Relaxed structures: amorphous Zr50B35Ir15

A learned potential made each cell by melting and quenching, and DFT then relaxed it at 0 K.

A cell of the glass, with its volume free (35 B, 15 Ir and 50 Zr atoms), relaxed in r2SCAN:
100
Lattice="11.6306 0 0 0 11.6306 0 0 0 11.6306" pbc="T T T"
Zr 9.33 9.252 0.081
B 4.581 2.862 0.354
Ir 0.228 4.18 0.586
Ir 4.621 6.259 0.597
Zr 7.892 0.946 0.822
Zr 2.065 2.201 1.013
B 7.864 3.545 1.122
B 10.587 7.382 1.144
B 6.921 9.37 1.14
B 6.231 2.861 1.226
B 0.987 0.015 1.372
B 8.972 7.125 1.444
Zr 0.648 9.164 1.49
Zr 2.174 6.619 1.702
Zr 4.511 9.088 1.758
Zr 4.919 0.941 1.865
B 7.86 8.255 1.919
B 6.43 10.725 1.94
Zr 10.123 2.903 2.151
B 1.66 4.347 2.223
B 8.161 10.201 2.168
Zr 10.36 11.367 2.168
Zr 4.151 4.189 2.456
Zr 7.218 5.768 2.468
B 0.578 1.166 2.613
Zr 10.991 5.577 2.852
B 2.531 8.648 3.138
B 7.325 11.564 3.069
Ir 4.35 6.969 3.256
Zr 2.305 11.288 3.266
Zr 7.4 2.509 3.425
Zr 9.746 8.394 3.398
B 1.724 5.233 3.706
B 3.665 1.547 3.804
B 8.938 4.53 3.885
B 1.25 9.331 3.907
Zr 6.796 9.101 3.981
Zr 1.647 2.842 4.056
B 11.392 10.203 4.123
B 5.43 5.302 4.333
Ir 11.606 0.787 4.662
Zr 5.489 0.123 4.756
Zr 9.034 11.474 4.825
Zr 0.903 7.294 4.876
Ir 9.716 6.204 5.129
Zr 4.713 3.084 5.202
Zr 3.811 9.151 5.215
Ir 7.335 4.702 5.292
Zr 10.026 3.038 5.454
Ir 5.662 7.013 5.569
Ir 0.674 4.787 5.815
Zr 3.261 5.83 5.769
Ir 1.093 10.132 5.91
B 0.665 2.43 6.204
Zr 2.632 0.691 6.261
B 7.712 9.845 6.315
Zr 7.326 2.2 6.43
B 6.237 8.978 6.463
Zr 10.356 9.048 6.619
B 10.917 6.343 6.823
B 2.228 8.333 6.75
Zr 7.846 7.022 6.99
Ir 8.601 11.535 7.439
Zr 11.285 0.703 7.64
Ir 4.906 1.951 7.581
Zr 2.406 3.344 7.674
Zr 5.404 4.745 7.727
Zr 5.461 10.979 7.705
B 9.239 2.159 7.973
Zr 4.618 7.957 8.038
Zr 11.073 3.985 8.057
Zr 1.323 6.73 8.304
Zr 8.264 4.374 8.42
Zr 2.004 10.074 8.515
B 3.496 5.89 8.738
Zr 7.907 9.338 8.845
B 1.695 0.985 8.926
B 6.473 6.344 9.099
Zr 10.226 7.029 9.11
Ir 10.758 9.721 9.134
Zr 7.143 1.532 9.338
B 8.045 6.546 9.59
B 4.151 10.003 9.577
B 4.881 6.161 9.795
Zr 3.875 1.383 9.999
Ir 1.025 2.745 9.963
Ir 9.207 0.052 10.239
B 0.095 4.98 10.245
B 0.7 8.706 10.162
Zr 9.906 2.62 10.535
Zr 3.104 7.932 10.638
Zr 0.233 0.144 10.74
Zr 2.889 4.702 10.765
Zr 6.343 4.267 10.909
Zr 5.946 10.731 10.994
Ir 0.354 6.891 11.284
Zr 6.619 7.525 11.3
B 5.854 1.798 11.403
Zr 9.346 5.41 11.564
Zr 2.833 10.792 11.621

A cell of the glass, with its volume free (35 B, 15 Ir and 50 Zr atoms), relaxed in r2SCAN:
100
Lattice="11.6935 0 0 0 11.6935 0 0 0 11.6935" pbc="T T T"
B 8.858 4.774 0.171
Zr 10.907 3.458 0.384
Zr 1.276 6.773 0.425
Zr 8.575 1.183 0.8
Zr 11.491 0.412 0.883
Ir 10.052 6.401 1.005
Ir 8.051 8.182 1.038
B 3.171 2.066 1.064
B 3.118 8.453 1.082
Zr 5.455 9.192 1.143
Zr 10.625 9.184 1.115
Zr 3.026 11.308 1.164
B 6.435 11.666 1.302
Zr 5.582 2.452 1.696
Ir 8.281 3.53 1.709
B 0.084 5.279 1.665
Zr 2.044 3.959 2.021
Ir 1.492 8.789 2.438
B 0.898 10.731 2.389
Zr 7.173 5.855 2.507
B 11.489 7.056 2.546
B 3.457 1.641 2.681
Zr 3.676 6.532 2.729
B 3.607 9.168 2.715
B 7.033 8.214 2.765
Zr 7.971 10.412 2.807
B 5.147 4.566 2.958
B 1.025 5.846 2.973
Zr 1.008 1.598 3.239
Ir 9.998 1.909 3.301
Ir 7.123 1.157 3.386
Zr 10.38 4.849 3.409
Zr 4.892 11.385 3.546
Zr 9.314 7.872 3.951
Zr 10.857 10.615 3.999
B 3.055 1.036 4.227
Zr 4.032 3.203 4.47
Zr 7.532 3.449 4.47
Zr 0.758 7.446 4.741
Zr 6.01 8.3 4.683
Ir 1.31 4.542 4.787
Ir 3.295 8.345 4.835
B 6.86 11.247 4.944
Ir 5.574 5.523 4.967
Zr 1.949 10.694 5.051
B 11.547 0.929 5.169
Zr 8.989 0.816 5.504
B 3.727 0.591 5.688
Zr 10.848 3.166 5.736
Zr 8.681 5.565 5.895
B 7.891 7.745 6.066
Ir 5.067 10.545 6.17
Zr 3.047 5.651 6.34
Ir 11.085 9.13 6.263
Zr 5.959 1.386 6.399
Zr 1.941 2.051 6.418
B 6.65 6.657 6.473
B 9.482 7.822 6.59
B 3.387 9.423 6.649
Zr 8.062 9.974 6.6
B 1.003 4.203 7.032
Zr 11.243 6.129 7.238
Ir 8.292 2.714 7.289
Zr 11.523 11.532 7.316
Zr 6.218 4.536 7.55
Zr 4.98 8.027 7.729
Zr 1.698 8.288 7.808
Zr 2.976 11.329 8.042
B 9.152 4.503 8.129
B 3.335 6.517 8.483
Zr 7.956 7.216 8.464
B 6.614 1.852 8.648
Zr 10.994 2.876 8.763
B 7.808 9.74 8.915
Zr 5.807 11.093 8.891
Zr 8.768 0.457 8.977
Zr 4.309 2.555 9.028
B 4.145 5.157 9.084
Zr 10.26 9.164 9.096
Zr 1.695 4.973 9.258
B 0.399 7.281 9.678
B 11.349 0.206 9.807
B 5.584 4.783 9.891
Zr 10.146 5.675 10.008
Ir 6.145 8.606 10.091
B 3.97 0.432 10.234
Zr 7.721 3.393 10.214
Zr 1.761 1.627 10.576
Ir 3.723 10.004 10.629
B 10.371 1.381 10.704
Zr 3.908 7.222 10.663
Zr 1.084 9.828 10.71
Ir 6.207 1.109 10.926
B 11.074 7.739 10.942
B 10.177 11.199 10.855
B 9.327 7.785 10.972
Zr 7.073 6.285 11.157
Zr 7.927 10.323 11.25
B 4.108 1.746 11.368
Zr 4.087 4.255 11.597

A cell of the glass, with its volume free (35 B, 15 Ir and 50 Zr atoms), relaxed in r2SCAN:
100
Lattice="11.6336 0 0 0 11.6336 0 0 0 11.6336" pbc="T T T"
Zr 4.809 3.817 0.03
Zr 2.289 9.007 0.409
Ir 8.537 7.999 0.461
Zr 3.054 1.082 0.72
Ir 0.947 6.173 0.658
Ir 3.571 6.485 0.695
Zr 6.217 11.576 0.908
Zr 9.412 10.665 1.036
Zr 10.123 4.523 1.235
B 0.298 10.28 1.234
B 7.158 9.391 1.431
B 3.941 10.684 1.467
Zr 1.839 3.931 1.592
Ir 6.974 4.104 1.701
Zr 11.514 1.302 2.095
B 5.537 2.43 2.066
Zr 11.234 8.198 2.05
Zr 7.097 6.942 2.355
Zr 4.865 8.911 2.528
B 3.917 2.844 2.598
B 0.047 5.754 2.648
Zr 4.718 5.328 2.701
B 8.837 8.675 2.743
Zr 8.299 1.881 3.044
Zr 2.109 10.292 3.134
Ir 2.173 1.607 3.317
Zr 2.303 6.938 3.279
Zr 4.891 0.601 3.539
B 7.899 4.375 3.51
Zr 9.453 6.303 3.743
Zr 7.409 10.537 3.702
B 9.734 0.155 3.927
B 0.686 8.635 4.103
Zr 0.102 3.747 4.268
Ir 2.939 4.082 4.344
B 8.01 8.287 4.281
Zr 5.762 3.438 4.55
B 3.627 8.436 4.575
B 10.178 1.702 4.707
B 7.258 5.422 4.69
Zr 10.079 9.355 4.746
Ir 0.04 6.793 4.939
Zr 0.282 0.053 5.008
B 6.859 1.257 5.013
Zr 5.831 7.502 5.028
B 1.659 5.493 5.314
Zr 8.683 3.615 5.571
Zr 4.299 10.427 5.803
B 6.52 11.4 5.828
Zr 2.681 1.622 5.972
B 6.554 5.261 6.206
Zr 1.914 8.623 6.157
B 3.988 3.568 6.312
Zr 3.805 5.965 6.327
Ir 7.473 9.447 6.33
Zr 8.891 0.314 6.392
Zr 8.538 6.893 6.505
Ir 10.75 4.907 6.813
B 11.069 10.265 6.777
B 1.18 6.222 6.862
Zr 5.617 1.719 7.046
Ir 1.737 4.04 6.977
B 5.442 4.213 7.005
Zr 11.249 2.267 7.104
B 9.57 9.543 7.237
Ir 1.522 11.098 7.313
B 3.7 0.318 7.801
Zr 11.228 7.826 7.794
Zr 5.192 8.44 7.996
Ir 5.897 10.892 8.016
Zr 8.745 3.447 8.509
B 9.662 1.2 8.578
Zr 6.117 5.942 8.577
Zr 3.638 3.946 8.769
Ir 9.41 6.076 8.932
Zr 10.928 10.808 9.089
Zr 1.836 1.441 9.216
Zr 8.146 8.636 9.24
Ir 6.188 3.314 9.288
Zr 2.367 7.004 9.256
Zr 3.019 10.147 9.341
Zr 7.854 0.128 9.683
Zr 0.439 4.416 9.768
Zr 4.913 1.005 9.942
B 0.799 8.816 9.961
B 4.262 5.889 10.341
B 5.869 10.307 10.336
B 9.664 4.258 10.514
Zr 10.487 1.921 10.713
Zr 10.765 7.281 10.791
B 2.515 3.202 10.892
B 2.726 5.015 10.875
Zr 7.728 5.671 11.079
Zr 5.485 8.064 11.226
B 11.611 9.602 11.316
B 7.394 9.799 11.335
Ir 0.656 0.077 11.394
B 1.092 2.364 11.388
B 4.342 10.473 11.42
Zr 7.773 2.61 11.472

A cell of the glass, with its volume free (35 B, 15 Ir and 50 Zr atoms), relaxed in r2SCAN:
100
Lattice="11.629 0 0 0 11.629 0 0 0 11.629" pbc="T T T"
B 4.307 7.739 0.174
Zr 10.675 9.103 0.246
B 1.089 11.067 0.253
Ir 0.637 7.021 0.522
Ir 8.442 11.031 0.476
Zr 10.708 0.813 0.77
Zr 6.575 4.273 0.855
B 8.157 8.963 1.018
Zr 0.51 4.379 1.145
Zr 8.915 6.507 1.124
Zr 3.563 11.477 1.164
Ir 4.196 5.221 1.276
B 3.954 9.032 1.381
Zr 6.736 1.031 1.568
B 2.821 3.729 1.563
Zr 1.643 1.654 1.866
Zr 5.993 7.575 1.924
B 5.164 10.05 2.117
Zr 9.199 3.263 2.295
Zr 2.695 7.072 2.251
Zr 1.109 9.803 2.303
B 8.932 0.283 2.479
B 11.403 2.534 2.66
Zr 4.54 2.543 2.867
B 7.616 5.192 2.946
Zr 9.718 9.54 2.952
Zr 11.308 6.779 3.061
B 5.035 11.53 3.149
B 6.898 3.517 3.179
Zr 7.044 10.193 3.428
B 2.012 11.581 3.408
B 9.259 5.41 3.464
Ir 2.373 4.568 3.552
B 3.526 0.503 3.749
Zr 3.855 9.553 3.944
Zr 5.148 5.279 4.012
Zr 10.922 0.697 4.079
Zr 7.77 1.363 4.364
B 6.1 3.054 4.591
Zr 7.954 7.35 4.558
B 5.367 7.577 4.604
Zr 11.102 3.898 4.65
Ir 0.777 8.514 4.753
B 9.943 6.048 4.852
B 10.26 7.83 4.959
Zr 2.216 2.209 5.126
Zr 8.043 4.356 5.33
B 1.483 4.758 5.582
Zr 1.703 10.881 5.591
Zr 5.075 0.253 5.687
B 3.123 4.417 5.716
Zr 2.823 6.914 5.727
B 9.56 2.333 5.803
B 9.37 0.686 6.095
Ir 5.802 9.022 6.061
Ir 7.735 10.793 6.066
Zr 10.419 9.932 6.28
Zr 4.99 3.123 6.578
Zr 11.36 6.533 6.647
Zr 6.01 6.432 6.922
B 1.125 8.779 6.936
B 4.023 5.165 6.963
Zr 11.404 1.233 7.344
Ir 2.858 1.031 7.452
Zr 7.568 1.878 7.482
B 8.313 5.871 7.465
Zr 3.66 9.584 7.468
B 9.04 11.534 7.563
B 7.367 4.409 7.748
Zr 8.339 8.312 7.739
Zr 9.841 3.955 7.884
Zr 2.026 4.081 7.919
B 4.98 1.237 8.211
B 3.645 6.213 8.212
Ir 1.169 10.559 8.314
B 9.645 6.424 8.461
Ir 2.092 7.596 8.472
Zr 6.718 10.848 8.662
B 3.728 2.382 8.855
Zr 11.253 8.499 9.059
Zr 5.029 4.499 9.265
Zr 5.271 7.811 9.538
Ir 4.175 11.139 9.537
Zr 9.901 11.148 9.599
Ir 11.079 2.575 9.805
Zr 7.71 5.717 9.857
B 9.428 7.257 9.988
Zr 1.679 1.034 10.09
Zr 11.183 5.52 10.102
Zr 8.343 2.067 10.447
B 1.154 3.637 10.406
B 0.417 10.527 10.412
Ir 8.069 8.763 10.464
Zr 2.7 6.04 10.643
Zr 5.249 1.666 10.694
Zr 2.474 9.229 10.862
Ir 3.087 3.248 11.115
B 5.254 6.242 11.32
Ir 9.299 4.152 11.482
Zr 5.827 10.007 11.513

A cell of the glass, with its volume free (35 B, 15 Ir and 50 Zr atoms), relaxed in r2SCAN:
100
Lattice="11.6591 0 0 0 11.6591 0 0 0 11.6591" pbc="T T T"
Zr 0.908 1.206 0.055
Zr 9.922 10.762 0.135
Ir 0.366 7.116 0.411
Ir 3.319 2.395 0.462
B 4.564 9.023 0.517
Zr 6.143 7.183 0.631
B 7.657 5.19 0.843
B 10.578 2.582 0.911
Zr 5.792 3.861 1.017
Zr 9.327 6.803 0.969
Ir 5.628 1.159 1.098
Zr 8.378 1.4 1.13
Zr 3.407 11.136 1.585
Zr 3.064 4.845 1.94
Ir 1.025 3.1 1.966
Zr 2.594 8.037 2.108
Zr 8.143 9.285 2.212
Ir 0.647 10.822 2.187
Zr 8.935 3.924 2.449
B 7.199 5.742 2.372
Ir 5.413 9.203 2.396
B 1.775 1.107 2.648
Zr 11.648 5.465 2.561
B 6.688 2.358 2.717
B 10.207 10.609 2.657
B 8.872 11.533 2.97
Zr 11.251 8.46 3.095
Zr 10.942 1.246 3.195
Zr 4.084 2.118 3.384
Zr 6.412 11.579 3.388
B 1.834 9.634 3.617
Zr 5.144 6.761 3.82
Ir 1.97 5.971 4.139
Zr 8.479 6.82 4.239
Zr 6.364 4.1 4.285
B 6.752 9.15 4.309
Zr 1.573 3.044 4.634
Zr 4.205 9.58 4.626
Zr 1.85 0.032 4.819
B 9.004 4.214 4.844
B 3.726 4.716 4.761
Zr 8.409 1.811 4.944
B 4.427 0.318 5.144
Zr 8.924 10.132 5.051
B 10.641 8.211 5.381
Zr 10.988 5.566 5.492
B 4.009 3.275 5.639
Zr 1.536 8.113 5.552
B 3.391 6.234 5.703
B 3.431 1.621 5.801
B 4.294 7.58 5.923
Ir 11.003 1.358 5.955
Ir 6.35 10.862 5.961
B 9.897 3.436 6.237
B 11.638 3.35 6.381
Zr 5.84 1.93 6.716
Zr 6.507 8.23 6.672
Zr 11.323 10.332 6.73
B 9.443 0.164 6.814
Zr 8.044 4.933 6.887
B 7.775 0.348 7.036
Zr 1.952 4.721 7.002
Zr 5.072 5.047 6.973
Zr 3.817 10.975 7.245
B 3.576 2.796 7.251
Zr 9.739 7.659 7.411
Zr 1.417 1.595 7.885
Zr 3.371 7.263 8.044
B 4.02 1.578 8.403
Zr 10.682 4.687 8.423
B 5.802 6.894 8.441
Zr 9.035 1.946 8.473
Ir 1.549 10.165 8.496
Zr 8.592 10.241 8.607
Ir 6.183 11.419 8.739
Zr 0.591 7.507 9.026
Ir 7.071 3.987 9.118
B 1.038 3.63 9.164
B 11.053 9.796 9.179
B 1.571 5.254 9.282
Ir 11.097 0.264 9.482
Zr 7.983 6.914 9.572
B 11.333 2.62 9.663
Zr 3.44 3.61 9.705
Zr 5.289 8.93 9.724
B 2.829 9.005 9.72
Ir 5.205 5.807 10.019
Zr 6.013 1.911 10.145
Zr 3.537 0.091 10.189
B 10.435 6.24 10.421
Ir 10.095 8.433 10.522
B 10.321 1.851 10.904
Zr 9.113 4.001 10.991
B 6.951 5.183 10.974
Zr 2.979 6.876 11.01
Zr 0.487 4.581 11.317
B 3.302 9.452 11.272
Zr 1.003 9.76 11.307
B 8.04 8.68 11.384
Zr 6.568 10.662 11.585

A cell of the glass, with its volume free (35 B, 15 Ir and 50 Zr atoms), relaxed in r2SCAN:
100
Lattice="11.6631 0 0 0 11.6631 0 0 0 11.6631" pbc="T T T"
B 9.246 10.851 0.057
B 5.847 0.808 0.219
Zr 11.41 1.003 0.404
B 7.835 3.059 0.385
Zr 0.203 6.509 0.385
Ir 2.334 1.508 0.518
Zr 2.58 4.413 0.538
Zr 8.559 6.804 0.649
Zr 2.51 10.473 0.767
B 7.334 4.581 0.938
Zr 5.376 2.969 1.034
Ir 8.293 9.43 1.25
Zr 7.943 0.901 1.267
Zr 2.955 7.52 1.278
Zr 9.67 4.16 1.52
Zr 5.784 8.368 1.491
B 0.838 8.566 1.758
B 0.448 10.219 2.022
B 4.556 6.018 2.079
Zr 4.959 11.52 2.077
B 7.513 3.208 2.166
Ir 10.169 11.167 2.239
Zr 10.306 8.59 2.779
Ir 3.46 2.131 2.911
B 7.889 7.846 2.898
B 3.862 9.356 2.873
Zr 6.709 5.557 3.002
Zr 1.157 0.587 3.234
Zr 0.423 3.703 3.151
Ir 9.77 6.138 3.448
Zr 0.951 6.769 3.503
B 5.407 9.362 3.545
Ir 1.9 9.476 3.501
Zr 9.575 1.528 3.692
Zr 3.451 4.675 3.801
B 6.493 8.061 3.84
Zr 7.532 10.394 3.787
Zr 6.147 2.099 4.066
Zr 4.218 7.433 4.421
B 2.138 2.641 4.563
Zr 8.873 4.126 4.835
B 10.714 7.733 5.037
B 3.849 2.613 5.103
Zr 10.364 10.406 5.198
B 1.697 10.721 5.221
Zr 4.497 10.395 5.36
B 8.304 0.358 5.549
Zr 8.346 7.399 5.496
B 6.591 0.278 5.635
B 2.124 6.191 5.555
Ir 2.431 0.954 5.797
Zr 11.589 2.28 5.797
Zr 5.618 4.524 6.063
Zr 1.19 8.497 6.065
Zr 11.386 5.737 6.258
B 3.592 5.845 6.351
B 0.72 11.331 6.524
B 10.392 8.201 6.637
Zr 2.454 3.777 6.798
Ir 9.993 0.628 7.047
Zr 4.822 1.33 7.081
Ir 8.198 5.167 7.156
Ir 3.667 7.927 7.164
Zr 7.755 2.195 7.298
B 2.042 6.222 7.298
Zr 7.363 10.485 7.333
B 9.006 8.552 7.59
Ir 10.437 3.742 7.73
B 5.017 9.453 7.708
Zr 2.745 10.563 7.856
B 6.335 5.013 8.234
Zr 6.507 7.396 8.192
Zr 11.061 10.017 8.217
Zr 0.722 1.32 8.637
B 5.146 10.904 8.629
Zr 3.886 5.575 8.816
B 6.435 0.428 8.871
Ir 5.431 3.271 8.871
Zr 9.944 6.606 9.015
Zr 1.407 7.86 9.217
Zr 0.798 4.817 9.368
Ir 2.698 2.954 9.541
Zr 9.066 0.251 9.596
Zr 8.711 8.966 10.012
Zr 7.804 4.473 10.121
Zr 4.257 8.705 10.108
Ir 1.405 10.854 10.118
Zr 4.187 0.797 10.23
Zr 10.032 2.817 10.21
B 7.637 6.811 10.201
Ir 7.061 1.784 10.437
B 4.313 3.743 10.623
B 6.564 7.979 10.744
B 2.574 6.474 10.757
Zr 6.575 10.548 10.828
B 1.009 2.803 10.885
B 10.382 5.012 10.979
Zr 5.419 5.901 11.431
Zr 11.287 9.533 11.494
B 0.029 4.014 11.649
